Relaxed point defects in CdGa4As4S (R3m)

Each is one defect in a periodic cell, named by the atoms that it adds and removes. Nearby atoms may have rearranged, and its site needn't be the most stable one. Unless it was free, the lattice is the bulk crystal's, which may come from another functional.

One S vacancy (As28Cd7Ga28S6), relaxed in r2SCAN+rVV10:
69
Lattice="-2.0018 10.4017 0 8.0073 6.9345 0 -4.0036 23.115 -16.5272" pbc="T T T"
Cd -0.029 29.968 -16.503
Cd -4.061 30.115 -16.503
Cd -1.918 33.533 -16.502
Cd 0.002 36.985 -16.492
Cd -2.438 26.34 -16.35
Cd -3.994 23.617 -16.349
Cd 2.431 33.255 -16.346
S -0.108 25.485 -15.476
S -2.078 28.798 -15.484
S 2.106 28.962 -15.474
S 0.119 32.344 -15.482
S -4.051 32.475 -15.482
S 2.007 35.702 -15.475
Ga -4.003 25.428 -13.407
Ga -2.002 21.978 -13.182
Ga -0.008 25.426 -13.176
Ga 4.008 25.419 -13.176
Ga -2.019 28.886 -13.183
Ga 2.005 28.904 -13.174
Ga 0.015 32.352 -13.182
As 0 20.804 -12.405
As -2.035 24.295 -12.415
As 1.996 24.268 -12.383
As -4.008 27.697 -12.415
As -0.001 27.745 -12.386
As 4.007 27.735 -12.385
As 2.041 31.226 -12.413
Ga -2.003 17.308 -9.927
Ga 0.001 20.805 -9.932
Ga 4.029 20.823 -9.925
Ga -2.02 24.283 -9.926
Ga 1.993 24.273 -9.917
Ga 0.007 27.746 -9.921
Ga 4.001 27.726 -9.92
As 0.006 16.183 -9.102
As -1.999 19.635 -9.124
As 2.015 19.661 -9.123
As -4.002 23.108 -9.106
As -0.01 23.115 -9.11
As 3.998 23.124 -9.088
As 1.997 26.58 -9.088
Ga -2.001 12.713 -6.637
Ga 2.004 12.708 -6.626
Ga 0 16.177 -6.631
Ga 3.993 16.177 -6.613
Ga -2.003 19.644 -6.646
Ga 2.013 19.656 -6.646
Ga 4.006 23.127 -6.61
As -0.003 11.554 -5.824
As -2.001 15.022 -5.816
As 1.987 15.012 -5.797
As 6.005 15.045 -5.797
As 0.006 18.495 -5.844
As 4.006 18.495 -5.818
As 2.015 21.956 -5.802
Ga 2.005 8.092 -3.375
Ga 4.021 11.545 -3.315
Ga -0.015 11.567 -3.349
Ga -2.005 15.005 -3.344
Ga 1.98 15.015 -3.313
Ga 6.011 15.049 -3.313
Ga 4.022 18.501 -3.345
As 0.006 6.933 -2.564
As 1.998 10.401 -2.563
As 2.004 17.34 -2.563
As 6.032 10.384 -2.46
As -0.029 13.853 -2.464
As 4.005 13.87 -2.549
As 6.008 17.37 -2.461
